Relaxed crystal structures

HoFe6Ge6 (Cmcm), relaxed in r2SCAN:
{"group": "Cmcm", "cell": {"a": 8.162, "b": 17.665, "c": 5.117}, "sites": [["Ho", "4c", 0, 0.1273, 0.25], ["Fe", "8d", 0.25, 0.25, 0], ["Fe", "8e", 0.2496, 0, 0], ["Fe", "8g", 0.2497, 0.3751, 0.25], ["Ge", "4c", 0, 0.295, 0.25], ["Ge", "4c", 0, 0.4599, 0.25], ["Ge", "4c", 0, 0.7901, 0.25], ["Ge", "4c", 0, 0.9578, 0.25], ["Ge", "8g", 0.1541, 0.6247, 0.25]]}

Y2FeGe4 (Amm2), relaxed in r2SCAN:
{"group": "Amm2", "cell": {"a": 4.068, "b": 4.201, "c": 16.111}, "sites": [["Y", "2a", 0, 0, 0], ["Y", "2b", 0.5, 0, 0.2108], ["Fe", "2a", 0, 0, 0.7961], ["Ge", "2a", 0, 0, 0.3623], ["Ge", "2a", 0, 0, 0.6512], ["Ge", "2b", 0.5, 0, 0.5517], ["Ge", "2b", 0.5, 0, 0.8653]]}

Y2FeGe4 (P21), relaxed in r2SCAN:
{"group": "P2_1", "cell": {"a": 5.724, "b": 16.367, "c": 5.8, "beta": 91.47}, "sites": [["Y", "2a", 0.1214, 0, 0.3745], ["Y", "2a", 0.1255, 0.2946, 0.8767], ["Y", "2a", 0.3756, 0.79, 0.6227], ["Y", "2a", 0.377, 0.5047, 0.1258], ["Fe", "2a", 0.3753, 0.7085, 0.1447], ["Fe", "2a", 0.3806, 0.5867, 0.6056], ["Ge", "2a", 0.0901, 0.6482, 0.3754], ["Ge", "2a", 0.1017, 0.6478, 0.8726], ["Ge", "2a", 0.1203, 0.9477, 0.8732], ["Ge", "2a", 0.1236, 0.3453, 0.3718], ["Ge", "2a", 0.3353, 0.1464, 0.6269], ["Ge", "2a", 0.3472, 0.1472, 0.123], ["Ge", "2a", 0.3747, 0.8527, 0.1231], ["Ge", "2a", 0.3761, 0.4425, 0.6186]]}

Sc4Fe4Ge7 (I4/mmm), relaxed in r2SCAN:
{"group": "I4/mmm", "cell": {"a": 13.476, "c": 5.19}, "sites": [["Sc", "8h", 0.3625, 0.3625, 0], ["Sc", "8i", 0.1941, 0, 0], ["Fe", "16k", 0.1485, 0.6485, 0.25], ["Ge", "4e", 0, 0, 0.2487], ["Ge", "8h", 0.2042, 0.2042, 0], ["Ge", "8i", 0.4081, 0, 0], ["Ge", "8j", 0.2147, 0.5, 0]]}
